Relaxed point defects in Cs2In2As2O (C2/m)

Each is one defect in a periodic cell, named by the atoms that it adds and removes. Nearby atoms may have rearranged, and its site needn't be the most stable one. Unless it was free, the lattice is the bulk crystal's, which may come from another functional.

One interstitial As atom (As17Cs16In16O8, charge +3), loosely relaxed in r2SCAN+rVV10:
57
Lattice="4.3461 -8.6716 -7.18 -4.3461 -8.6716 7.18 -13.1472 0 -0.0251" pbc="T T T"
In -6.721 -8.734 -6.823
As 0.738 -8.509 -5.294
Cs -9.378 -6.477 -4.951
Cs -9.423 -10.791 -4.897
Cs -2.888 -8.567 -4.853
Cs -6.418 -4.356 -3.213
Cs -5.912 -8.74 -2.45
Cs 0.664 -10.793 -2.278
Cs 0.586 -6.454 -2.28
Cs -5.995 -13.008 -2.24
As -9.457 -13.002 -1.89
As -9.352 -8.537 -1.794
As -9.585 -4.337 -1.775
As -2.895 -15.203 -1.741
As -2.907 -10.808 -1.73
As -3.01 -6.528 -1.688
As -3.01 -2.148 -1.692
In -8.572 -15.211 -0.589
In -8.574 -10.805 -0.575
In -2.01 -13.008 -0.46
In -2.096 -4.337 -0.462
In -1.979 -8.719 -0.447
In -8.654 -6.378 -0.393
In -8.651 -2.293 -0.404
O -13.107 -8.603 -0.075
As -5.589 -4.339 -0.148
O -6.556 -15.214 -0.039
O 0.022 -13.003 -0.049
O -6.558 -10.791 -0.02
O -0.11 -4.338 0.116
In -11.074 -13.003 0.275
O -6.523 -5.871 0.327
O -6.519 -2.8 0.315
In -4.535 -15.118 0.412
In -4.537 -10.889 0.428
In -11.069 -8.603 0.371
In -11.193 -4.329 0.485
In -4.372 -6.813 0.576
In -4.377 -1.855 0.569
As -10.198 -15.221 1.545
As -10.202 -10.793 1.558
As -3.904 -4.333 1.745
As -3.637 -13.01 1.759
As -10.245 -6.472 1.772
As -10.238 -2.184 1.763
As -3.603 -8.827 1.898
Cs -7.23 -13.001 2.24
Cs -13.723 -10.863 2.231
Cs -7.233 -8.746 2.328
Cs -13.769 -6.531 2.287
Cs -7.414 -4.32 2.752
Cs -10.256 -8.622 4.724
Cs -3.762 -10.903 4.893
Cs -3.676 -6.554 4.9
As -13.701 -8.804 5.373
In -6.323 -8.627 6.725
O -17.45 -8.734 7.091

One interstitial As atom (As17Cs16In16O8, charge -1), loosely relaxed in r2SCAN+rVV10:
57
Lattice="4.3461 -8.6716 -7.18 -4.3461 -8.6716 7.18 -13.1472 0 -0.0251" pbc="T T T"
In -6.735 -8.634 -6.799
As 0.743 -8.701 -5.427
As -5.879 -6.51 -5.407
Cs -9.432 -6.444 -4.95
Cs -2.819 -8.683 -4.887
Cs -9.164 -10.359 -4.749
Cs 0.683 -6.556 -2.372
Cs 0.655 -10.868 -2.345
Cs -5.89 -8.688 -2.315
Cs -5.842 -4.344 -2.32
Cs -5.981 -13.014 -2.17
As -9.354 -4.337 -1.851
As -2.916 -15.19 -1.761
As -2.925 -10.831 -1.755
As -9.477 -8.691 -1.762
As -9.437 -13.011 -1.727
As -2.871 -6.417 -1.668
As -2.877 -2.255 -1.681
O 0.3 -4.336 -0.585
In -2.018 -13.011 -0.499
In -2.019 -8.635 -0.471
In -8.569 -6.515 -0.534
In -8.57 -2.153 -0.544
In -8.581 -15.178 -0.422
In -8.581 -10.842 -0.422
In -1.76 -4.333 -0.301
O -6.554 -6.783 -0.2
O -6.556 -1.896 -0.206
O -13.118 -17.244 -0.064
O -13.12 -8.76 -0.056
O -13.14 -13 0.02
O -6.544 -15.154 0.051
O -6.546 -10.865 0.053
In -11.031 -4.331 0.331
In -11.088 -13.009 0.437
In -11.082 -8.702 0.392
In -4.583 -6.494 0.446
In -4.581 -2.173 0.441
In -4.495 -15.209 0.474
In -4.497 -10.809 0.48
As -3.619 -13.01 1.74
As -10.199 -6.515 1.661
As -10.2 -2.147 1.655
As -10.225 -10.835 1.771
As -3.611 -8.641 1.758
As -4.571 -4.333 1.961
Cs -13.777 -10.884 2.232
As -2.239 -4.314 2.237
Cs -7.162 -13.004 2.32
Cs -7.165 -8.649 2.29
Cs -13.513 -6.952 2.434
Cs -7.683 -4.326 2.479
Cs -3.667 -10.802 4.801
Cs -3.684 -6.485 4.809
Cs -10.241 -8.668 4.853
As -13.829 -8.647 5.406
In -6.361 -8.716 6.701

One interstitial As atom (As17Cs16In16O8, charge -3), loosely relaxed in r2SCAN+rVV10:
57
Lattice="4.3461 -8.6716 -7.18 -4.3461 -8.6716 7.18 -13.1472 0 -0.0251" pbc="T T T"
In -6.802 -8.642 -6.803
As 0.661 -8.728 -5.436
As -5.939 -6.526 -5.418
Cs -9.459 -6.441 -4.963
Cs -2.913 -8.68 -4.909
Cs -9.193 -10.417 -4.626
Cs 0.437 -6.45 -2.514
Cs 0.624 -10.879 -2.37
Cs -5.93 -4.326 -2.425
Cs -6.037 -8.719 -2.338
Cs -6.085 -12.964 -2.121
As -9.909 -8.341 -2.028
As -9.411 -4.271 -1.895
As -9.627 -13.215 -1.834
As -2.967 -10.818 -1.778
As -3.014 -6.412 -1.719
As -2.969 -2.237 -1.735
In -8.497 -10.751 -0.658
In -8.715 -6.507 -0.639
O 0.211 -4.293 -0.613
In -8.645 -2.15 -0.562
In -8.682 -15.21 -0.476
In -2.053 -13.024 -0.539
In -2.093 -8.604 -0.502
In -1.86 -4.326 -0.364
O -6.692 -6.805 -0.247
O -6.639 -1.819 -0.211
O -6.625 -15.167 0.02
O -0.026 -13.02 -0.045
O -0.076 -8.745 -0.019
O -6.439 -10.973 0.254
In -11.144 -8.708 0.267
In -11.099 -4.346 0.282
In -11.099 -12.987 0.373
In -4.717 -6.515 0.392
In -4.672 -2.166 0.401
In -4.569 -15.224 0.455
In -4.434 -10.838 0.563
As -10.285 -6.518 1.622
As -10.268 -2.166 1.643
As -3.555 -13.09 1.744
As -10.352 -10.819 1.727
As -3.623 -8.58 1.749
As -4.676 -4.339 1.899
Cs -7.246 -12.973 2.228
Cs -13.849 -10.86 2.175
Cs -7.263 -8.727 2.17
As -2.34 -4.315 2.162
Cs -13.572 -6.934 2.448
Cs -7.794 -4.368 2.507
Cs -3.739 -10.786 4.766
Cs -10.335 -8.65 4.781
Cs -3.78 -6.523 4.772
As -13.922 -8.7 5.379
As -7.334 -6.548 5.4
In -6.437 -8.733 6.713
O -4.394 -8.646 7.15

One interstitial As atom (As17Cs16In16O8, charge +2, atomic moments summing to 0.5 μB), loosely relaxed in r2SCAN+rVV10:
57
Lattice="4.3461 -8.6716 -7.18 -4.3461 -8.6716 7.18 -13.1472 0 -0.0251" pbc="T T T"
In -6.724 -8.73 -6.833
As 0.763 -8.51 -5.309
Cs -9.393 -6.504 -4.983
Cs -9.448 -10.81 -4.908
Cs -2.863 -8.612 -4.89
Cs -6.444 -4.384 -3.178
Cs -5.899 -8.77 -2.51
Cs 0.666 -10.79 -2.272
Cs 0.648 -6.493 -2.29
Cs -5.95 -12.993 -2.196
As -9.427 -12.983 -1.876
As -9.346 -8.546 -1.763
As -2.866 -6.565 -1.812
As -9.699 -4.286 -1.809
As -2.897 -15.192 -1.743
As -2.903 -10.795 -1.703
As -3.004 -2.163 -1.698
In -8.561 -15.21 -0.592
In -2 -12.999 -0.457
In -8.534 -10.797 -0.538
In -2.129 -4.395 -0.478
In -1.939 -8.696 -0.433
In -8.752 -6.321 -0.424
In -8.65 -2.306 -0.419
O -13.106 -13.014 -0.073
O -13.058 -8.645 -0.104
As -5.668 -4.381 -0.13
O -6.546 -15.224 -0.047
O -6.522 -10.797 0.024
O -0.147 -4.317 0.154
In -11.053 -12.999 0.277
O -6.51 -2.757 0.27
In -4.526 -15.127 0.427
In -11.052 -8.617 0.408
In -4.487 -6.975 0.379
O -6.84 -5.635 0.392
In -4.491 -10.841 0.493
In -11.237 -4.318 0.49
In -4.331 -1.932 0.595
As -10.185 -15.217 1.566
As -10.172 -10.812 1.609
As -3.926 -4.383 1.705
As -3.618 -13.02 1.759
As -10.277 -6.46 1.786
As -10.241 -2.184 1.754
As -3.434 -8.816 1.924
Cs -13.702 -10.877 2.229
Cs -7.204 -13.004 2.263
Cs -7.195 -8.68 2.316
Cs -13.801 -6.501 2.291
Cs -7.446 -4.258 2.822
Cs -10.221 -8.636 4.751
Cs -3.789 -10.887 4.877
Cs -3.679 -6.538 4.901
As -13.705 -8.808 5.374
In -6.331 -8.639 6.716
O -17.454 -8.715 7.098

One interstitial Cs atom (As16Cs17In16O8, charge +1), loosely relaxed in r2SCAN+rVV10:
57
Lattice="4.3461 -8.6716 -7.18 -4.3461 -8.6716 7.18 -13.1472 0 -0.0251" pbc="T T T"
In -6.817 -8.678 -6.767
As 0.597 -8.626 -5.501
As -5.968 -6.552 -5.362
Cs -9.521 -6.336 -4.955
Cs -2.908 -8.71 -4.9
Cs -9.564 -9.917 -4.823
Cs 0.602 -6.562 -2.386
Cs 0.604 -10.892 -2.291
Cs -5.948 -8.7 -2.304
Cs -5.85 -4.341 -2.336
Cs -5.965 -13.013 -2.208
As -9.296 -4.332 -1.935
As -2.995 -15.135 -1.83
As -2.994 -10.88 -1.826
As -2.933 -6.512 -1.821
As -9.469 -8.627 -1.699
As -9.618 -13.004 -1.554
In -2.097 -8.724 -0.58
In -1.982 -4.338 -0.56
In -2.106 -13.012 -0.496
In -8.549 -6.467 -0.481
In -8.555 -2.203 -0.472
In -8.678 -15.196 -0.389
In -8.675 -10.817 -0.386
O 0.096 -4.326 -0.359
O -0.056 -8.823 -0.062
O -0.064 -17.187 -0.049
O -6.633 -15.136 -0.045
O -0.08 -13.011 0.049
O -6.632 -10.881 -0.034
O -6.546 -6.452 0.065
In -10.999 -4.328 0.07
O -6.551 -2.203 0.074
In -4.606 -15.155 0.417
In -4.602 -10.856 0.418
In -11.156 -8.656 0.401
In -4.491 -6.477 0.428
In -4.494 -2.191 0.431
In -11.196 -13.002 0.579
As -10.305 -6.427 1.638
As -3.74 -13.008 1.721
As -3.742 -8.712 1.675
As -3.509 -4.335 1.737
As -10.32 -2.236 1.65
As -10.318 -10.781 1.818
Cs -13.876 -11.007 2.22
Cs -7.249 -12.998 2.288
Cs -7.255 -8.615 2.28
Cs -7.173 -4.332 2.277
Cs -13.89 -7.437 2.361
Cs -13.014 -4.348 2.575
Cs -3.752 -10.785 4.788
Cs -10.305 -8.656 4.884
Cs -3.742 -6.464 4.892
As -7.279 -10.829 5.361
As -13.829 -8.717 5.491
In -6.449 -8.619 6.605

One interstitial In atom (As16Cs16In17O8, charge +3), loosely relaxed in r2SCAN+rVV10:
57
Lattice="4.3461 -8.6716 -7.18 -4.3461 -8.6716 7.18 -13.1472 0 -0.0251" pbc="T T T"
O 4.297 -8.636 -7.147
In -6.833 -8.7 -6.761
As 0.6 -8.68 -5.448
Cs -9.485 -6.53 -4.977
Cs -2.914 -8.688 -4.926
Cs -9.701 -10.392 -4.835
Cs 0.548 -6.648 -2.468
Cs -5.834 -4.346 -2.357
Cs -5.878 -8.64 -2.305
As -9.181 -13.004 -2.177
Cs 0.611 -10.872 -2.231
As -9.422 -4.343 -1.988
Cs -5.576 -13.019 -1.917
As -2.904 -15.204 -1.758
As -2.91 -10.807 -1.752
As -9.496 -8.571 -1.696
As -2.851 -6.398 -1.665
As -2.849 -2.27 -1.672
In -8.544 -15.172 -0.612
In -8.549 -10.846 -0.604
In -8.539 -2.252 -0.554
In -2.064 -13.008 -0.475
In -2.084 -8.654 -0.49
In -8.543 -6.425 -0.541
In -1.961 -4.333 -0.167
O 0.005 -12.999 -0.086
O -6.564 -15.189 -0.023
O -6.57 -10.818 -0.009
O -0.048 -8.707 0.031
O -6.583 -6.427 0.029
In -11.075 -4.335 0.01
O -6.58 -2.248 0.023
In -11.177 -8.631 0.422
In -4.53 -15.2 0.479
In -4.533 -10.804 0.485
In -4.538 -6.428 0.5
In -4.536 -2.234 0.492
In -11.252 -12.999 0.633
O -13.117 -4.339 0.687
As -10.189 -15.15 1.577
As -10.196 -10.854 1.591
As -3.744 -8.653 1.744
As -10.386 -6.369 1.726
As -10.391 -2.29 1.714
As -3.643 -13.003 1.751
As -3.689 -4.332 1.917
Cs -13.84 -10.803 2.212
Cs -7.17 -12.998 2.3
Cs -7.257 -8.639 2.257
Cs -14.019 -6.945 2.336
Cs -7.207 -4.329 2.378
In -12.042 -4.321 2.701
Cs -3.801 -10.709 4.709
Cs -10.22 -8.708 4.872
Cs -3.719 -6.47 4.944
As -13.844 -8.771 5.483
In -6.426 -8.689 6.683

One interstitial In atom (As16Cs16In17O8, charge +1), loosely relaxed in r2SCAN+rVV10:
57
Lattice="4.3461 -8.6716 -7.18 -4.3461 -8.6716 7.18 -13.1472 0 -0.0251" pbc="T T T"
In -6.696 -8.709 -6.76
As 0.732 -8.74 -5.546
As -5.837 -10.837 -5.378
Cs -9.404 -10.83 -4.888
Cs -3.011 -8.251 -4.881
Cs -9.414 -6.536 -4.903
In -1.13 -10.832 -4.488
Cs -5.897 -4.462 -2.417
Cs -5.911 -12.968 -2.282
Cs -5.909 -8.723 -2.27
Cs 0.708 -6.544 -2.305
Cs 0.882 -10.853 -1.871
As -2.862 -15.177 -1.756
As -9.454 -12.999 -1.763
As -9.455 -8.681 -1.772
As -2.936 -10.836 -1.722
As -2.859 -6.496 -1.746
As -9.351 -4.287 -1.731
In -8.581 -15.16 -0.521
In -8.581 -6.527 -0.52
In -1.93 -4.33 -0.544
In -2 -13.004 -0.432
In -8.584 -10.841 -0.443
In -1.999 -8.678 -0.43
In -8.46 -2.167 -0.321
O -13.063 -4.314 -0.086
O -6.538 -15.129 -0.041
O -13.119 -13.018 0.04
O -6.555 -10.845 0.045
O -13.115 -8.668 0.036
O -6.537 -6.55 -0.041
In -4.365 -2.167 0.056
In -4.503 -15.172 0.434
In -4.502 -6.504 0.437
In -11.041 -4.293 0.426
O -6.465 -2.168 0.418
In -11.077 -13.027 0.491
In -4.507 -10.844 0.501
In -11.073 -8.651 0.489
As -3.621 -4.266 1.647
As -10.234 -15.184 1.715
As -10.233 -6.497 1.717
As -3.618 -13.039 1.785
As -10.2 -10.841 1.769
As -3.622 -8.646 1.782
Cs -7.165 -12.99 2.223
Cs -7.172 -8.681 2.218
Cs -13.735 -10.83 2.305
Cs -13.762 -6.459 2.267
Cs -7.341 -4.74 2.279
Cs -3.586 -10.846 4.838
Cs -10.248 -8.557 4.754
Cs -3.636 -6.483 4.866
As -7.098 -10.84 5.201
As -13.701 -8.722 5.442
In -6.276 -8.673 6.627
O -17.406 -8.683 7.075

One interstitial In atom (As16Cs16In17O8, charge +2, atomic moments summing to 0.6 μB), loosely relaxed in r2SCAN+rVV10:
57
Lattice="4.3461 -8.6716 -7.18 -4.3461 -8.6716 7.18 -13.1472 0 -0.0251" pbc="T T T"
In -6.809 -8.683 -6.761
As 0.621 -8.684 -5.446
Cs -9.455 -6.474 -4.999
Cs -9.665 -10.388 -4.854
Cs -2.903 -8.692 -4.901
Cs 0.588 -6.632 -2.446
Cs -5.856 -4.344 -2.357
Cs 0.595 -10.856 -2.265
Cs -5.895 -8.66 -2.311
As -9.413 -4.341 -1.968
As -9.402 -13.002 -1.863
Cs -5.687 -13.014 -1.898
As -2.93 -15.191 -1.763
As -2.934 -10.817 -1.761
As -9.491 -8.612 -1.73
As -2.843 -6.418 -1.69
As -2.84 -2.252 -1.69
In -8.575 -15.196 -0.514
In -2.054 -13.007 -0.483
In -8.577 -10.817 -0.506
In -2.072 -8.668 -0.498
In -8.556 -6.459 -0.533
In -8.554 -2.215 -0.543
In -1.956 -4.337 -0.215
O -0.002 -13.002 -0.062
O -0.038 -17.296 0.012
O -6.569 -15.205 0.009
O -6.573 -10.804 0.022
O -0.036 -8.716 0.013
O -6.565 -6.448 -0.015
In -11.047 -4.334 0.046
O -6.564 -2.224 -0.022
In -11.142 -13.002 0.432
In -11.153 -8.649 0.425
In -4.533 -15.205 0.488
In -4.534 -10.803 0.492
In -4.531 -6.439 0.473
In -4.531 -2.222 0.469
O -13.121 -4.341 0.592
As -10.219 -15.168 1.662
As -3.648 -13.007 1.746
As -10.225 -10.842 1.67
As -3.727 -8.653 1.739
As -10.316 -6.399 1.685
As -10.318 -2.26 1.671
As -3.684 -4.33 1.884
Cs -13.806 -10.861 2.186
Cs -7.193 -12.999 2.309
Cs -7.242 -8.632 2.28
Cs -13.994 -6.946 2.319
Cs -7.224 -4.327 2.354
In -12.103 -4.322 2.71
Cs -3.756 -10.723 4.732
Cs -10.24 -8.692 4.866
Cs -3.742 -6.489 4.912
As -13.835 -8.729 5.447
In -6.418 -8.675 6.677

O in place of one As atom (As15Cs16In16O9, charge +1), relaxed in r2SCAN+rVV10:
56
Lattice="4.3461 -8.6716 -7.18 -4.3461 -8.6716 7.18 -13.1472 0 -0.0251" pbc="T T T"
In -6.767 -8.673 -6.791
As 0.683 -8.675 -5.449
Cs -9.458 -10.855 -5.013
Cs -9.452 -6.483 -5.01
Cs -2.888 -8.666 -4.932
Cs -6.108 -8.676 -2.361
Cs -5.928 -12.972 -2.309
Cs 0.674 -10.808 -2.33
Cs 0.673 -6.547 -2.333
Cs -5.925 -4.388 -2.308
As -2.916 -15.166 -1.796
As -9.484 -12.864 -1.784
As -2.905 -10.795 -1.805
As -2.906 -6.553 -1.805
As -9.479 -4.48 -1.781
As -2.917 -2.179 -1.797
O -9.3 -8.679 -0.86
In -8.602 -15.142 -0.507
In -2.058 -12.979 -0.512
In -1.943 -8.675 -0.481
In -2.061 -4.371 -0.509
In -8.603 -2.209 -0.505
In -8.629 -10.738 -0.367
In -8.631 -6.619 -0.373
O -12.982 -8.674 -0.239
O -6.572 -15.142 -0.052
O -6.58 -10.677 -0.068
O -6.581 -6.669 -0.09
O -0.024 -12.999 -0.003
O -0.025 -4.351 -0.01
O -6.573 -2.203 -0.049
In -4.535 -15.162 0.424
In -11.134 -12.986 0.408
In -4.533 -10.78 0.411
In -4.539 -6.559 0.407
In -11.136 -4.358 0.404
In -4.536 -2.184 0.424
In -11.058 -8.669 0.561
As -10.241 -15.162 1.68
As -3.689 -12.974 1.707
As -3.575 -8.669 1.744
As -3.689 -4.373 1.714
As -10.244 -2.187 1.682
As -10.25 -10.856 1.782
As -10.241 -6.483 1.783
Cs -7.2 -13.021 2.299
Cs -13.8 -10.89 2.303
Cs -13.797 -6.442 2.302
Cs -7.202 -4.308 2.301
Cs -7.151 -8.669 2.353
Cs -3.707 -10.868 4.857
Cs -10.264 -8.68 4.889
Cs -3.705 -6.492 4.857
As -13.833 -8.674 5.365
In -6.391 -8.675 6.678
O -4.359 -8.673 7.177

O in place of one Cs atom (As16Cs15In16O9, charge -1), loosely relaxed in r2SCAN+rVV10:
56
Lattice="4.3461 -8.6716 -7.18 -4.3461 -8.6716 7.18 -13.1472 0 -0.0251" pbc="T T T"
In -6.794 -8.704 -6.781
As 0.636 -8.708 -5.433
Cs -9.435 -10.843 -4.923
Cs -9.408 -6.558 -4.922
Cs -3.038 -8.72 -4.846
Cs -6.003 -4.426 -2.382
Cs -5.967 -12.976 -2.345
Cs 0.617 -10.89 -2.343
Cs 0.711 -6.557 -2.311
As -2.584 -6.556 -1.965
As -9.514 -13.02 -1.848
As -2.942 -10.883 -1.779
As -9.45 -8.703 -1.794
As -9.514 -4.399 -1.79
As -2.949 -2.206 -1.774
O -4.337 -6.562 -1.56
In -8.638 -15.198 -0.537
In -2.065 -13.044 -0.473
In -8.586 -10.861 -0.521
In -2.015 -8.729 -0.498
In -2.016 -4.378 -0.504
In -8.651 -2.212 -0.504
In -8.652 -6.562 -0.443
O -6.596 -15.214 -0.102
O -0.015 -13.056 -0.059
O -13.135 -8.804 -0.037
O 0.006 -4.282 -0.021
O -6.617 -2.163 -0.044
O -6.64 -11.057 0.167
In -4.58 -15.2 0.439
In -11.121 -13.04 0.379
In -4.592 -10.833 0.37
In -11.104 -8.733 0.425
In -11.119 -4.358 0.441
In -4.586 -2.205 0.416
In -4.774 -6.593 0.496
O -6.812 -6.447 0.47
As -3.69 -4.425 1.629
As -10.241 -15.209 1.669
As -3.686 -13.024 1.726
As -10.237 -10.901 1.707
As -3.667 -8.68 1.675
As -10.33 -6.545 1.748
As -10.253 -2.179 1.712
Cs -13.8 -10.882 2.239
Cs -13.853 -6.543 2.234
Cs -7.257 -13.042 2.254
Cs -7.282 -8.749 2.313
Cs -7.285 -4.291 2.328
Cs -3.741 -10.884 4.848
Cs -10.32 -8.715 4.861
Cs -3.746 -6.546 4.859
As -13.868 -8.715 5.351
As -7.301 -6.534 5.399
In -6.428 -8.704 6.706
O -4.384 -8.695 7.15

O in place of one Cs atom (As16Cs15In16O9, charge -3), loosely relaxed in r2SCAN+rVV10:
56
Lattice="4.3461 -8.6716 -7.18 -4.3461 -8.6716 7.18 -13.1472 0 -0.0251" pbc="T T T"
In -6.756 -8.674 -6.793
As 0.638 -8.681 -5.44
Cs -9.44 -10.87 -4.99
Cs -9.44 -6.473 -4.993
Cs -3.016 -8.665 -4.89
Cs 0.618 -10.84 -2.386
Cs 0.622 -6.519 -2.391
Cs -5.894 -4.363 -2.362
Cs -5.886 -12.995 -2.335
As -9.483 -12.986 -1.874
As -9.413 -8.673 -1.895
As -9.49 -4.379 -1.88
As -2.922 -10.75 -1.834
As -2.917 -6.586 -1.831
As -2.886 -15.137 -1.723
As -2.885 -2.217 -1.722
In -8.45 -10.766 -0.581
In -8.412 -6.6 -0.575
In -8.598 -15.138 -0.538
In -8.601 -2.229 -0.544
In -2.102 -12.874 -0.438
In -2.01 -8.669 -0.428
In -2.091 -4.479 -0.442
O -6.053 -8.621 -0.209
O -6.564 -15.275 -0.06
O -0.008 -12.923 -0.056
O 0.07 -8.667 -0.115
O -6.569 -2.064 -0.064
O -6.609 -11.472 0.008
O -6.607 -5.81 0.004
O -0.004 -4.421 -0.038
In -4.846 -10.33 0.142
In -4.826 -6.93 0.18
In -11.091 -12.948 0.338
In -11.037 -8.665 0.318
In -11.084 -4.404 0.338
In -4.538 -15.088 0.511
In -4.547 -2.265 0.503
As -10.253 -15.14 1.65
As -3.717 -12.879 1.699
As -10.175 -10.807 1.659
As -10.156 -6.538 1.664
As -3.722 -4.483 1.695
As -10.258 -2.207 1.651
As -3.467 -8.679 1.868
Cs -7.196 -13.026 2.296
Cs -13.725 -10.847 2.269
Cs -13.717 -6.503 2.268
Cs -7.201 -4.293 2.309
Cs -7.191 -8.673 2.455
Cs -3.711 -10.889 4.848
Cs -3.71 -6.487 4.848
Cs -10.25 -8.679 4.972
As -13.812 -8.678 5.353
In -6.413 -8.679 6.724
O -4.356 -8.675 7.173

O in place of one Cs atom (As16Cs15In16O9, charge -2, atomic moments summing to 0.6 μB), relaxed in r2SCAN+rVV10:
56
Lattice="4.3461 -8.6716 -7.18 -4.3461 -8.6716 7.18 -13.1472 0 -0.0251" pbc="T T T"
In -6.776 -8.671 -6.809
As 0.637 -8.671 -5.446
Cs -9.443 -10.84 -4.969
Cs -9.441 -6.492 -4.972
Cs -3.009 -8.665 -4.874
Cs -5.932 -12.99 -2.379
Cs 0.644 -10.834 -2.368
Cs 0.641 -6.519 -2.372
Cs -5.931 -4.369 -2.387
As -9.519 -13.005 -1.887
As -9.52 -4.343 -1.885
As -2.921 -15.154 -1.757
As -2.907 -10.783 -1.817
As -9.351 -8.672 -1.841
As -2.91 -6.558 -1.811
As -2.92 -2.194 -1.757
In -8.623 -15.157 -0.551
In -8.525 -10.851 -0.563
In -8.522 -6.498 -0.558
In -2.072 -12.932 -0.483
In -2.072 -4.417 -0.477
In -8.623 -2.196 -0.546
In -2.016 -8.672 -0.442
O -6.59 -15.267 -0.081
O 0.061 -8.663 -0.105
O -6.593 -2.067 -0.07
O -0.011 -12.972 -0.048
O -6.634 -11.427 0.003
O -6.633 -5.906 -0.003
O -0.011 -4.369 -0.043
O -5.516 -8.665 0.126
In -4.708 -10.623 0.233
In -4.707 -6.709 0.242
In -11.104 -12.987 0.349
In -11.044 -8.666 0.338
In -11.104 -4.357 0.354
In -4.569 -15.115 0.459
In -4.569 -2.226 0.46
As -10.251 -15.167 1.657
As -3.711 -12.894 1.671
As -10.207 -10.835 1.664
As -10.199 -6.507 1.673
As -3.712 -4.445 1.68
As -10.258 -2.177 1.658
As -3.447 -8.672 1.885
Cs -13.742 -10.855 2.234
Cs -13.739 -6.481 2.233
Cs -7.22 -13.043 2.284
Cs -7.219 -4.289 2.286
Cs -7.208 -8.675 2.354
Cs -3.737 -10.872 4.842
Cs -3.73 -6.49 4.84
Cs -10.288 -8.682 4.909
As -13.846 -8.677 5.325
In -6.426 -8.676 6.708
O -4.375 -8.673 7.153

O in place of one In atom (As16Cs16In15O9, charge +1), loosely relaxed in r2SCAN+rVV10:
56
Lattice="4.3461 -8.6716 -7.18 -4.3461 -8.6716 7.18 -13.1472 0 -0.0251" pbc="T T T"
O -5.892 -8.678 -6.319
As -5.837 -10.558 -5.506
As 0.622 -8.673 -5.464
As -5.849 -6.8 -5.498
Cs -9.403 -10.629 -5.112
Cs -9.421 -6.705 -5.106
Cs -2.837 -8.665 -4.899
Cs 0.637 -10.85 -2.369
Cs 0.633 -6.515 -2.364
Cs -5.936 -12.925 -2.326
Cs -5.925 -4.426 -2.336
Cs -5.924 -8.679 -2.197
As -9.511 -12.988 -1.81
As -2.93 -10.83 -1.765
As -2.927 -6.521 -1.773
As -9.505 -4.359 -1.827
As -9.487 -8.676 -1.723
In -8.541 -15.037 -0.459
In -2.071 -13.037 -0.515
In -2.037 -8.674 -0.46
In -8.596 -6.491 -0.452
In -2.069 -4.313 -0.525
In -8.534 -2.313 -0.474
In -8.601 -10.855 -0.438
O -6.528 -15.075 -0.109
O -6.524 -2.273 -0.114
O -0.031 -13.002 -0.029
O -6.569 -10.844 0.026
O -6.566 -6.493 0.013
O -0.029 -4.335 -0.029
O -13.165 -8.665 0.062
In -11.157 -13.069 0.346
In -11.151 -4.274 0.33
In -4.516 -15.147 0.433
In -11.131 -8.668 0.426
In -4.511 -2.191 0.427
In -4.519 -10.844 0.48
In -4.518 -6.483 0.472
As -10.227 -6.405 1.741
As -3.618 -13.009 1.759
As -10.241 -10.932 1.753
As -3.642 -8.661 1.764
As -3.603 -4.327 1.757
Cs -13.825 -10.899 2.233
Cs -13.814 -6.426 2.23
Cs -7.136 -12.997 2.317
Cs -7.219 -8.657 2.287
Cs -7.128 -4.334 2.327
Cs -10.357 -8.667 4.91
Cs -3.788 -10.685 5.001
Cs -3.785 -6.667 5.01
As -7.378 -10.875 5.321
As -7.393 -6.458 5.32
As -14.153 -8.676 6.187
In -6.518 -8.667 6.579
O -4.563 -8.677 7.047

O in place of one In atom (As16Cs16In15O9, charge +3), loosely relaxed in r2SCAN+rVV10:
56
Lattice="4.3461 -8.6716 -7.18 -4.3461 -8.6716 7.18 -13.1472 0 -0.0251" pbc="T T T"
O -8.686 -9.138 -6.75
As -7.108 -9.255 -5.891
As 0.715 -8.775 -5.275
Cs -2.897 -8.647 -4.834
Cs -9.366 -6.523 -4.79
Cs -9.597 -11.118 -4.653
Cs 0.552 -6.65 -2.396
Cs -5.771 -12.987 -2.254
Cs 0.562 -10.854 -2.281
Cs -5.963 -8.723 -2.186
Cs -5.975 -4.351 -2.156
As -9.357 -13.097 -1.727
As -2.953 -10.872 -1.75
As -9.529 -8.737 -1.682
As -2.935 -6.534 -1.735
As -2.876 -2.151 -1.692
As -2.87 -15.306 -1.621
As -9.523 -4.31 -1.559
In -8.157 -15.148 -0.631
In -8.742 -1.992 -0.456
In -2.07 -13.035 -0.433
In -8.557 -10.9 -0.394
In -2.06 -8.713 -0.439
In -8.604 -6.611 -0.372
In -2.094 -4.347 -0.438
O -0.02 -12.927 -0.081
O -6.523 -10.862 -0.003
O -0.02 -8.678 0.024
O -6.572 -6.557 -0.014
O -6.72 -2.131 0.101
O -13.222 -4.272 0.171
In -11.165 -13.066 0.261
In -11.271 -4.752 0.312
O -6.442 -15.133 0.418
As -10.525 -15.863 0.512
In -4.498 -10.871 0.525
In -11.16 -8.801 0.479
In -4.536 -6.545 0.484
In -4.623 -2.152 0.504
In -4.371 -15.216 0.637
As -3.739 -4.33 1.741
As -10.228 -11.045 1.762
As -3.629 -8.694 1.795
As -10.251 -6.591 1.841
As -3.546 -12.992 1.865
Cs -13.787 -10.908 2.245
Cs -7.146 -8.733 2.32
Cs -13.912 -6.511 2.257
Cs -7.236 -4.346 2.259
Cs -7.12 -13 2.399
Cs -3.904 -6.35 4.654
Cs -10.111 -8.822 4.8
Cs -3.564 -10.626 5.045
As -13.472 -8.53 5.162
O -14.993 -7.783 5.887
In -6.334 -8.795 6.939
